Relaxed surfaces of MgGeTeO6 (P42nm)

Miller indices refer to the conventional cell with roughly a = 4.5 Å, c = 9.0 Å. A slab's termination, or an adsorbate's site, needn't be the most stable one. Unless it was free, the lattice is the bulk crystal's, which may come from another functional.

A (100) slab (6 Ge, 6 Mg, 36 O and 6 Te atoms), relaxed in r2SCAN+rVV10:
54
Lattice="4.54 0 0 0 8.9139 0 0 0 27.5129" pbc="T T F"
O 0.545 1.732 6.982
O 0.59 7.276 6.957
O 0.938 4.507 7.207
Mg 0.024 0.085 7.908
Ge 0.203 2.991 8.06
Te 0.121 5.953 8.116
O 3.61 4.43 8.747
O 3.531 1.576 8.907
O 3.499 7.328 8.884
O 1.321 2.945 9.507
O 1.348 6.015 9.532
O 1.38 8.881 9.49
Te 2.291 1.483 10.325
Mg 2.347 4.461 10.368
Ge 2.3 7.43 10.356
O 3.251 2.895 11.248
O 3.257 6.027 11.212
O 3.153 8.88 11.173
O 0.961 1.553 11.73
O 0.985 7.36 11.732
O 0.908 4.438 11.792
Mg 0.031 0.005 12.617
Ge 0.034 2.95 12.608
Te 0.041 5.947 12.629
O 3.711 4.432 13.45
O 3.657 1.559 13.501
O 3.635 7.354 13.528
O 1.365 2.897 13.985
O 1.387 6.016 14.012
O 1.441 8.889 14.063
Te 2.311 1.49 14.884
Mg 2.301 4.462 14.896
Ge 2.304 7.407 14.905
O 3.178 8.895 15.721
O 3.255 2.903 15.781
O 3.231 6.01 15.783
O 0.987 1.57 16.301
O 0.883 4.423 16.34
O 0.981 7.352 16.265
Mg 0.077 0.004 17.145
Ge 0.03 2.973 17.157
Te 0.021 5.939 17.188
O 3.618 1.558 17.981
O 3.65 4.424 18.023
O 3.591 7.402 18.006
O 1.229 2.871 18.629
O 1.261 6.033 18.605
O 1.34 8.887 18.766
Te 2.391 1.496 19.397
Ge 2.473 7.448 19.452
Mg 2.294 4.542 19.605
O 3.208 0.05 20.306
O 2.815 6.189 20.531
O 2.86 2.819 20.556

A (110) slab (8 Ge, 8 Mg, 48 O and 8 Te atoms), relaxed in r2SCAN+rVV10:
72
Lattice="6.4205 0 0 0 8.9139 0 0 0 26.557" pbc="T T F"
O 0 0.06 7.053
O 0 2.912 7.057
O 0 6.116 7.08
Ge 0 7.456 8.124
Te 0 1.548 8.249
Mg 0 4.54 8.171
O 2.005 1.62 8.321
O 4.415 1.62 8.321
O 1.99 7.356 8.318
O 4.431 7.356 8.318
O 2.031 4.436 8.393
O 4.389 4.436 8.393
Mg 3.21 0.043 8.514
Te 3.21 5.951 8.638
Ge 3.21 2.952 8.677
O 0 8.896 9.47
O 0 2.892 9.705
O 0 6.014 9.699
O 3.21 2.931 10.464
O 3.21 5.988 10.485
O 3.21 8.889 10.521
Mg 0 8.909 11.505
O 1.29 1.542 11.638
O 5.131 1.542 11.638
Ge 0 2.947 11.563
Te 0 5.939 11.577
O 1.206 4.418 11.669
O 5.215 4.418 11.669
O 1.32 7.365 11.651
O 5.101 7.365 11.651
Te 3.21 1.469 11.754
Mg 3.21 4.453 11.831
Ge 3.21 7.425 11.789
O 3.21 2.863 13.043
O 3.21 6.032 13.022
O 3.21 8.889 12.958
O 0 2.863 13.514
O 0 6.032 13.535
O 0 8.889 13.599
Mg 0 4.453 14.726
Te 0 1.469 14.803
Ge 0 7.425 14.768
O 1.921 1.542 14.919
O 4.5 1.542 14.919
O 2.004 4.418 14.888
O 4.416 4.418 14.888
O 1.89 7.365 14.906
O 4.53 7.365 14.906
Ge 3.21 2.947 14.994
Te 3.21 5.939 14.98
Mg 3.21 8.909 15.052
O 0 8.889 16.036
O 0 2.931 16.093
O 0 5.988 16.072
O 3.21 2.892 16.852
O 3.21 6.014 16.858
O 3.21 8.896 17.087
Ge 0 2.952 17.88
Te 0 5.951 17.919
Mg 0 0.043 18.043
O 1.205 1.62 18.236
O 5.215 1.62 18.236
O 1.179 4.436 18.164
O 5.242 4.436 18.164
O 1.22 7.356 18.239
O 5.2 7.356 18.239
Te 3.21 1.548 18.308
Mg 3.21 4.54 18.386
Ge 3.21 7.456 18.433
O 3.21 0.06 19.504
O 3.21 2.912 19.5
O 3.21 6.116 19.477

A (111) slab (8 Ge, 8 Mg, 48 O and 8 Te atoms), relaxed in r2SCAN+rVV10 with the first 28 atoms held:
72
Lattice="6.4205 0 0 3.2103 9.4744 0 0 0 26.1351" pbc="T T F"
Te 6.421 8.711 10.929
O 4.488 8.778 10.953
O 8.353 8.778 10.953
O 3.21 3.93 11.26
Ge 6.421 0.613 11.424
O 6.421 6.88 11.544
O 1.199 2.006 11.926
Mg 3.21 2.035 11.936
O 5.221 2.006 11.926
O 3.21 6.605 12.307
Te 6.421 3.43 12.439
O 3.21 0.122 12.632
Ge 3.21 4.806 12.934
O 5.117 4.757 12.917
O 7.724 4.757 12.917
O 3.21 9.392 13.201
Mg 6.421 6.228 13.446
O 3.21 3.064 13.665
Te 3.21 7.624 13.949
O 5.142 7.69 13.973
O 7.699 7.69 13.973
O 6.421 2.842 14.281
Ge 6.421 9 14.445
O 3.21 5.793 14.564
O 2.011 0.918 14.946
O 4.41 0.918 14.946
Mg 6.421 0.947 14.957
O 6.421 5.518 15.328
O 6.396 2.087 7.032
O 2.973 5.277 7.668
O 4.389 0.566 7.768
O 1.857 0.461 7.883
Te 6.341 0.533 8.001
Mg 8 6.697 7.953
O 3.001 8.166 8.172
O 6.551 5.304 8.265
Ge 3.132 1.602 8.537
Mg 6.393 3.355 8.65
O 4.372 3.097 8.828
O 1.969 3.028 8.912
O 6.477 7.734 9.278
Te 3.174 4.519 9.351
O 6.353 1.318 9.694
O 4.478 5.862 9.888
Ge 6.337 5.889 9.949
O 8.34 5.927 9.941
O 3.213 1.009 10.238
Mg 3.242 7.337 10.413
O 6.41 4.142 10.644
Te 3.21 2.334 15.416
O 3.21 8.564 15.63
Ge 6.421 3.77 15.949
O 1.913 3.617 15.985
O 4.508 3.617 15.985
O 6.421 8.262 16.191
Mg 3.21 5.068 16.667
O 6.421 1.967 16.788
Te 6.421 6.486 17.074
O 4.437 6.589 17.062
O 8.404 6.589 17.062
O 3.21 1.622 17.252
Ge 3.21 7.922 17.3
O 6.421 4.634 17.594
Mg 6.421 9.192 17.955
O 4.392 9.174 18.082
O 8.449 9.174 18.082
Te 6.42 1.234 18.516
O 3.21 4.35 18.534
Ge 3.21 2.701 18.708
O 6.42 7.352 18.679
O 1.619 2.012 19.389
O 4.801 2.012 19.388

A (210) slab (12 Ge, 12 Mg, 72 O and 12 Te atoms), relaxed in r2SCAN+rVV10 with the first 43 atoms held:
108
Lattice="8.9139 0 0 0 10.1518 0 0 0 27.1352" pbc="T T F"
O 2.911 7.518 11.412
O 6.029 7.51 11.435
O 8.901 7.486 11.51
Mg 0.018 4.061 11.633
Ge 2.964 4.061 11.633
Te 5.958 4.061 11.633
O 6.029 0.611 11.83
O 8.901 0.636 11.756
O 2.911 0.603 11.854
O 4.444 5.199 12.012
O 1.572 5.273 12.037
O 7.368 5.297 12.045
Te 1.501 7.106 12.648
Mg 4.475 7.106 12.648
Ge 7.421 7.106 12.648
O 1.572 8.939 13.259
O 7.368 8.916 13.251
O 4.444 9.014 13.284
O 2.911 3.458 13.442
O 6.029 3.45 13.466
O 8.901 3.425 13.54
Mg 0.018 0 13.663
Ge 2.964 0 13.663
Te 5.958 0 13.663
O 8.901 6.727 13.786
O 2.911 6.694 13.884
O 6.029 6.702 13.861
O 4.444 1.138 14.042
O 1.572 1.213 14.067
O 7.368 1.236 14.075
Te 1.501 3.046 14.678
Mg 4.475 3.046 14.678
Ge 7.421 3.046 14.678
O 1.572 4.878 15.289
O 7.368 4.855 15.281
O 4.444 4.953 15.314
O 2.911 9.549 15.472
O 6.029 9.541 15.496
O 8.901 9.516 15.571
Mg 0.018 6.091 15.693
Ge 2.964 6.091 15.693
Te 5.958 6.091 15.693
O 8.901 2.666 15.816
O 1.77 0.923 6.84
O 7.268 0.801 6.871
O 4.501 0.69 7.296
O 0.075 5.433 7.29
O 2.939 5.481 7.335
Mg 0.11 1.815 7.386
O 6.153 5.438 7.373
Ge 2.981 1.826 7.626
Te 5.969 1.84 7.628
O 4.464 3.087 7.657
O 7.422 3.122 7.793
O 1.6 3.173 7.903
Ge 7.51 4.942 8.275
Te 1.56 5.026 8.423
Mg 4.554 5.047 8.383
O 7.333 7.15 8.94
O 1.604 7.055 9.041
O 4.441 7.041 9.11
O 0 1.36 9.439
O 2.956 1.451 9.442
O 6.033 1.476 9.479
O 8.888 4.761 9.631
Mg 0.03 8.137 9.578
Ge 2.942 8.037 9.699
Te 5.947 8.107 9.676
O 6.029 4.609 9.825
O 2.916 4.665 9.846
O 4.423 9.286 9.898
O 1.615 9.366 9.872
O 7.327 9.44 9.903
Te 1.505 1.04 10.608
Ge 7.439 1.074 10.646
Mg 4.478 1.04 10.672
O 1.55 2.835 11.257
O 7.406 2.807 11.286
O 4.433 2.893 11.348
O 2.937 2.682 15.931
O 6.011 2.673 15.92
O 7.409 7.271 16.026
O 4.433 7.212 16.07
O 1.563 7.252 16.056
Ge 7.411 8.962 16.816
Te 1.515 9.066 16.757
Mg 4.51 9.046 16.88
O 1.61 0.868 17.495
O 4.427 0.902 17.488
O 6.045 5.447 17.494
O 2.897 5.466 17.514
O 7.315 0.868 17.613
Ge 2.963 2.046 17.598
Mg 0.025 2.016 17.742
Te 5.936 2.108 17.686
O 8.907 5.475 17.671
O 0.013 8.736 17.889
O 2.849 8.683 17.947
O 6.116 8.674 17.91
O 4.425 3.161 18.323
O 1.649 3.124 18.402
O 7.352 3.213 18.412
Te 1.527 5.01 18.811
Ge 7.443 5.042 18.869
Mg 4.562 5.396 18.927
O 0.056 4.78 19.981
O 2.835 5.312 20.037
O 6.214 5.369 19.985
